Relaxed structures: Nb3W6Ta2Mo

Hydrostatic pressure was applied to Nb3W6Ta2Mo. The atoms and the lattice relaxed at each pressure.

Nb3W6Ta2Mo (Immm), at 1.5 GPa, relaxed in r2SCAN:
{"group": "Immm", "cell": {"a": 4.535, "b": 9.075, "c": 9.612}, "sites": [["Mo", "2b", 0, 0.5, 0.5], ["Nb", "2c", 0, 0, 0.5], ["Nb", "4i", 0, 0, 0.1637], ["Ta", "4j", 0, 0.5, 0.1665], ["W", "4g", 0, 0.2494, 0], ["W", "8l", 0, 0.251, 0.334]]}

Nb3W6Ta2Mo (Immm), at 1.5 GPa, relaxed in PBEsol:
{"group": "Immm", "cell": {"a": 4.508, "b": 9.024, "c": 9.556}, "sites": [["Mo", "2d", 0, 0.5, 0], ["Nb", "2a", 0, 0, 0], ["Nb", "4i", 0, 0, 0.3361], ["Ta", "4j", 0, 0.5, 0.3333], ["W", "4h", 0, 0.2491, 0.5], ["W", "8l", 0, 0.2509, 0.1659]]}

Nb3W6Ta2Mo (Immm), at 1.5 GPa, relaxed in HISS:
{"group": "Immm", "cell": {"a": 4.529, "b": 9.021, "c": 9.579}, "sites": [["Mo", "2d", 0, 0.5, 0], ["Nb", "2a", 0, 0, 0], ["Nb", "4i", 0, 0, 0.3374], ["Ta", "4j", 0, 0.5, 0.3341], ["W", "4h", 0, 0.2493, 0.5], ["W", "8l", 0, 0.2511, 0.1657]]}

Nb3W6Ta2Mo (Immm), at 1.5 GPa, relaxed in HSE06:
{"group": "Immm", "cell": {"a": 4.527, "b": 9.046, "c": 9.589}, "sites": [["Mo", "2b", 0, 0.5, 0.5], ["Nb", "2c", 0, 0, 0.5], ["Nb", "4i", 0, 0, 0.1631], ["Ta", "4j", 0, 0.5, 0.1663], ["W", "4g", 0, 0.2491, 0], ["W", "8l", 0, 0.251, 0.3342]]}

Nb3W6Ta2Mo (Immm), at 3 GPa, relaxed in r2SCAN:
{"group": "Immm", "cell": {"a": 4.527, "b": 9.058, "c": 9.594}, "sites": [["Mo", "2d", 0, 0.5, 0], ["Nb", "2a", 0, 0, 0], ["Nb", "4i", 0, 0, 0.3363], ["Ta", "4j", 0, 0.5, 0.3335], ["W", "4h", 0, 0.2493, 0.5], ["W", "8l", 0, 0.251, 0.166]]}

Nb3W6Ta2Mo (Immm), at 3 GPa, relaxed in PBEsol:
{"group": "Immm", "cell": {"a": 4.499, "b": 9.008, "c": 9.539}, "sites": [["Mo", "2d", 0, 0.5, 0], ["Nb", "2a", 0, 0, 0], ["Nb", "4i", 0, 0, 0.336], ["Ta", "4j", 0, 0.5, 0.3333], ["W", "4h", 0, 0.2491, 0.5], ["W", "8l", 0, 0.2509, 0.1659]]}

Nb3W6Ta2Mo (Immm), at 3 GPa, relaxed in HISS:
{"group": "Immm", "cell": {"a": 4.52, "b": 9.006, "c": 9.562}, "sites": [["Mo", "2d", 0, 0.5, 0], ["Nb", "2a", 0, 0, 0], ["Nb", "4i", 0, 0, 0.3374], ["Ta", "4j", 0, 0.5, 0.3341], ["W", "4h", 0, 0.2493, 0.5], ["W", "8l", 0, 0.2511, 0.1657]]}

Nb3W6Ta2Mo (Immm), at 3 GPa, relaxed in HSE06:
{"group": "Immm", "cell": {"a": 4.518, "b": 9.031, "c": 9.572}, "sites": [["Mo", "2d", 0, 0.5, 0], ["Nb", "2a", 0, 0, 0], ["Nb", "4i", 0, 0, 0.3368], ["Ta", "4j", 0, 0.5, 0.3337], ["W", "4h", 0, 0.2491, 0.5], ["W", "8l", 0, 0.251, 0.1658]]}

Nb3W6Ta2Mo (Immm), at 4.5 GPa, relaxed in r2SCAN:
{"group": "Immm", "cell": {"a": 4.518, "b": 9.042, "c": 9.577}, "sites": [["Mo", "2b", 0, 0.5, 0.5], ["Nb", "2c", 0, 0, 0.5], ["Nb", "4i", 0, 0, 0.1637], ["Ta", "4j", 0, 0.5, 0.1665], ["W", "4g", 0, 0.2493, 0], ["W", "8l", 0, 0.251, 0.334]]}

Nb3W6Ta2Mo (Immm), at 4.5 GPa, relaxed in PBEsol:
{"group": "Immm", "cell": {"a": 4.491, "b": 8.992, "c": 9.522}, "sites": [["Mo", "2d", 0, 0.5, 0], ["Nb", "2a", 0, 0, 0], ["Nb", "4i", 0, 0, 0.336], ["Ta", "4j", 0, 0.5, 0.3333], ["W", "4h", 0, 0.2491, 0.5], ["W", "8l", 0, 0.2509, 0.1659]]}

Nb3W6Ta2Mo (Immm), at 4.5 GPa, relaxed in HISS:
{"group": "Immm", "cell": {"a": 4.512, "b": 8.991, "c": 9.545}, "sites": [["Mo", "2d", 0, 0.5, 0], ["Nb", "2a", 0, 0, 0], ["Nb", "4i", 0, 0, 0.3373], ["Ta", "4j", 0, 0.5, 0.3341], ["W", "4h", 0, 0.2493, 0.5], ["W", "8l", 0, 0.2511, 0.1657]]}

Nb3W6Ta2Mo (Immm), at 4.5 GPa, relaxed in HSE06:
{"group": "Immm", "cell": {"a": 4.51, "b": 9.015, "c": 9.555}, "sites": [["Mo", "2d", 0, 0.5, 0], ["Nb", "2a", 0, 0, 0], ["Nb", "4i", 0, 0, 0.3368], ["Ta", "4j", 0, 0.5, 0.3336], ["W", "4h", 0, 0.2491, 0.5], ["W", "8l", 0, 0.251, 0.1658]]}
